Relaxed structures from a DFT study of SiMe3F adsorbed on Si(111), with one H on each top Si atom

They can include metastable forms and reference structures, such as a clean host or a free molecule. Learned potentials proposed many of the starting structures, and made any amorphous part.

A slab (C3FH27Si55), relaxed in r2SCAN+rVV10 with the first 27 atoms held:
86
Lattice="11.531 0 0 -5.7655 9.9862 0 0 0 31" pbc="T T F"
H 1.922 1.11 5
H 5.766 1.11 5
H 9.609 1.11 5
H 0 4.438 5
H 3.844 4.438 5
H 7.687 4.438 5
H -1.922 7.767 5
H 1.922 7.767 5
H 5.766 7.767 5
Si 1.922 1.11 6.496
Si 5.766 1.11 6.496
Si 9.609 1.11 6.496
Si 0 4.438 6.496
Si 3.844 4.438 6.496
Si 7.687 4.438 6.496
Si -1.922 7.767 6.496
Si 1.922 7.767 6.496
Si 5.766 7.767 6.496
Si 0 0 7.28
Si 3.844 0 7.28
Si 7.687 0 7.28
Si -1.922 3.329 7.28
Si 1.922 3.329 7.28
Si 5.766 3.329 7.28
Si -3.844 6.657 7.28
Si 0 6.657 7.28
Si 3.844 6.657 7.28
Si 0 -0.001 9.629
Si 3.845 0 9.631
Si 7.686 -0.001 9.629
Si -1.922 3.33 9.624
Si 1.923 3.33 9.629
Si 5.765 3.33 9.629
Si -3.844 6.658 9.629
Si 0.001 6.66 9.63
Si 3.844 6.658 9.629
Si -0.001 2.22 10.408
Si 3.845 2.219 10.418
Si 7.689 2.22 10.41
Si -1.921 5.547 10.41
Si 1.922 5.549 10.417
Si 5.766 5.549 10.417
Si -3.843 8.877 10.418
Si 0.001 8.877 10.424
Si 3.844 8.877 10.417
Si -0.004 2.223 12.755
Si 3.849 2.221 12.77
Si 7.69 2.221 12.758
Si -1.921 5.548 12.759
Si 5.767 5.549 12.769
Si 1.923 5.551 12.769
Si -3.841 8.874 12.771
Si 0.001 8.877 12.779
Si 3.842 8.876 12.769
Si 1.917 1.115 13.513
Si 5.774 1.113 13.53
Si 9.61 1.111 13.524
Si 0 4.439 13.525
Si 3.844 4.44 13.531
Si 7.691 4.438 13.525
Si -1.919 7.761 13.531
Si 1.923 7.768 13.54
Si 5.766 7.768 13.531
H 1.888 1.132 15.008
H 5.801 1.132 15.021
H 9.613 1.118 15.021
H -0.004 4.433 15.021
H 3.845 4.442 15.028
H 7.694 4.436 15.021
H -1.923 7.731 15.023
H 1.928 7.765 15.034
H 5.766 7.766 15.028
H 3.711 1.907 16.367
H -3.622 9.181 16.386
F -0.596 9.238 16.824
C 3.992 1.725 17.407
C -3.324 9.047 17.427
H 4.963 2.197 17.576
H -3.256 7.973 17.619
Si -1.711 9.894 17.787
H 3.259 2.232 18.039
H -4.125 9.449 18.053
C -1.159 9.587 19.534
H 5.58 0.057 19.724
H -1.073 8.518 19.738
H 3.896 0.021 20.25

A slab (C3FH27Si55), relaxed in r2SCAN+rVV10 with the first 27 atoms held:
86
Lattice="11.531 0 0 -5.7655 9.9862 0 0 0 31" pbc="T T F"
H 1.922 1.11 5
H 5.766 1.11 5
H 9.609 1.11 5
H 0 4.438 5
H 3.844 4.438 5
H 7.687 4.438 5
H -1.922 7.767 5
H 1.922 7.767 5
H 5.766 7.767 5
Si 1.922 1.11 6.496
Si 5.766 1.11 6.496
Si 9.609 1.11 6.496
Si 0 4.438 6.496
Si 3.844 4.438 6.496
Si 7.687 4.438 6.496
Si -1.922 7.767 6.496
Si 1.922 7.767 6.496
Si 5.766 7.767 6.496
Si 0 0 7.28
Si 3.844 0 7.28
Si 7.687 0 7.28
Si -1.922 3.329 7.28
Si 1.922 3.329 7.28
Si 5.766 3.329 7.28
Si -3.844 6.657 7.28
Si 0 6.657 7.28
Si 3.844 6.657 7.28
Si 0.001 0 9.629
Si -1.921 3.329 9.629
Si 1.922 3.329 9.629
Si 5.766 3.331 9.63
Si 0 6.658 9.628
Si 3.847 6.656 9.63
Si 7.687 6.657 9.631
Si -1.921 9.985 9.628
Si 1.921 9.985 9.627
Si 0.001 2.219 10.416
Si 3.845 2.218 10.413
Si 7.688 2.217 10.411
Si -1.921 5.548 10.416
Si 1.922 5.549 10.413
Si 5.767 5.548 10.429
Si -3.842 8.876 10.416
Si 0.001 8.876 10.417
Si 3.843 8.877 10.411
Si 0.001 2.219 12.768
Si 3.845 2.215 12.763
Si 7.689 2.218 12.76
Si -1.92 5.549 12.767
Si 1.92 5.549 12.763
Si 5.771 5.55 12.788
Si -3.841 8.876 12.767
Si -0.002 8.874 12.77
Si 3.845 8.876 12.759
Si 1.924 1.108 13.528
Si 5.769 1.109 13.527
Si 9.609 1.108 13.524
Si 0.001 4.438 13.528
Si 3.84 4.434 13.521
Si 7.698 4.431 13.532
Si -1.922 7.765 13.537
Si 1.925 7.768 13.527
Si 5.766 7.777 13.532
H 1.927 1.11 15.024
H 5.77 1.114 15.023
H 9.606 1.105 15.021
H 0.005 4.439 15.024
H 3.811 4.418 15.016
H 7.727 4.406 15.023
H -1.921 7.765 15.032
H 1.93 7.766 15.024
H 5.759 7.814 15.022
H 5.652 3.691 16.478
H 4.1 6.38 16.479
F 7.158 6.349 16.763
C 5.995 3.905 17.492
C 4.461 6.574 17.491
H 6.971 3.431 17.621
H 4.544 7.656 17.615
Si 6.089 5.734 17.803
H 5.298 3.428 18.184
H 3.699 6.215 18.188
C 6.731 6.104 19.507
H 7.712 5.65 19.663
H 6.831 7.18 19.664
H 6.058 5.716 20.275
